Relaxed structures: P42/mnm IrO2(101) on P21/c ZrO2(110)

3 cells of IrO2(101) on 2 of ZrO2(110), with [1-1-1] along [1-10]; the film is strained by +4.3% and +1.1% in the plane and −2.0% along its normal. The learned potential PET-MAD placed the film on the substrate, for up to three pairs of terminations. DFT then relaxed up to 6 Å on each side of the interface, with the rest of the substrate held and the rest of the film rigid, and the same atoms of each slab alone.

The strained slab of P42/mnm IrO2(101) alone (30 Ir and 60 O atoms), relaxed in r2SCAN+rVV10:
90
Lattice="-0.8306 7.2795 0 -10.6364 0 0 0 0 25.6" pbc="T T F"
O -0.38 1.64 7.068
O -6.056 1.866 7.052
O -4.203 4.066 7.069
O -9.879 4.292 7.052
O -8.025 6.492 7.068
O -3.065 6.719 7.051
Ir -7.55 0.972 7.785
Ir -4.345 2.322 7.782
Ir -0.736 3.398 7.785
Ir -8.167 4.749 7.782
Ir -4.559 5.825 7.785
Ir -1.353 7.176 7.782
O -9.302 0.086 8.499
O -4.359 0.326 8.488
O -2.488 2.512 8.499
O -8.181 2.752 8.488
O -6.31 4.939 8.499
O -1.367 5.179 8.488
O -1.315 0.012 9.563
O -7.075 0.297 9.555
O -5.137 2.438 9.562
O -10.897 2.724 9.555
O -8.96 4.865 9.563
O -4.083 5.151 9.555
Ir -5.244 0.556 10.266
Ir -1.878 1.799 10.27
Ir -9.067 2.983 10.266
Ir -5.701 4.225 10.27
Ir -2.253 5.41 10.266
Ir -9.523 6.651 10.27
O -3.465 0.838 11.04
O -9.215 1.118 11.035
O -7.287 3.264 11.04
O -2.401 3.544 11.035
O -11.11 5.691 11.04
O -6.224 5.971 11.035
O -6.124 0.831 12.043
O -1.231 1.11 12.039
O -9.947 3.258 12.043
O -5.053 3.536 12.039
O -3.132 5.684 12.043
O -8.876 5.963 12.039
Ir -2.839 0.17 12.801
Ir -10.067 1.383 12.801
Ir -6.661 2.597 12.801
Ir -3.253 3.81 12.801
Ir -10.483 5.023 12.801
Ir -7.075 6.237 12.801
O -8.286 1.682 13.58
O -3.35 1.932 13.573
O -1.472 4.109 13.58
O -7.172 4.359 13.573
O -5.294 6.535 13.58
O -10.994 6.785 13.573
O -0.298 1.655 14.571
O -6.032 1.926 14.566
O -4.12 4.082 14.571
O -9.855 4.352 14.566
O -7.943 6.508 14.571
O -3.041 6.779 14.566
Ir -7.626 0.975 15.346
Ir -4.256 2.212 15.35
Ir -0.812 3.401 15.346
Ir -8.078 4.639 15.35
Ir -4.634 5.828 15.346
Ir -1.264 7.065 15.35
O -9.248 0.04 16.084
O -4.37 0.322 16.079
O -2.434 2.466 16.084
O -8.193 2.748 16.079
O -6.256 4.893 16.084
O -1.379 5.175 16.079
O -1.312 0.034 17.128
O -7.004 0.271 17.111
O -5.134 2.46 17.128
O -10.827 2.697 17.111
O -8.957 4.887 17.128
O -4.013 5.124 17.111
Ir -5.143 0.463 17.852
Ir -1.951 1.822 17.851
Ir -8.965 2.89 17.852
Ir -5.774 4.249 17.851
Ir -2.151 5.316 17.852
Ir -9.596 6.675 17.851
O -3.441 0.922 18.62
O -9.106 1.143 18.607
O -7.263 3.348 18.62
O -2.292 3.57 18.607
O -11.086 5.775 18.62
O -6.114 5.997 18.607
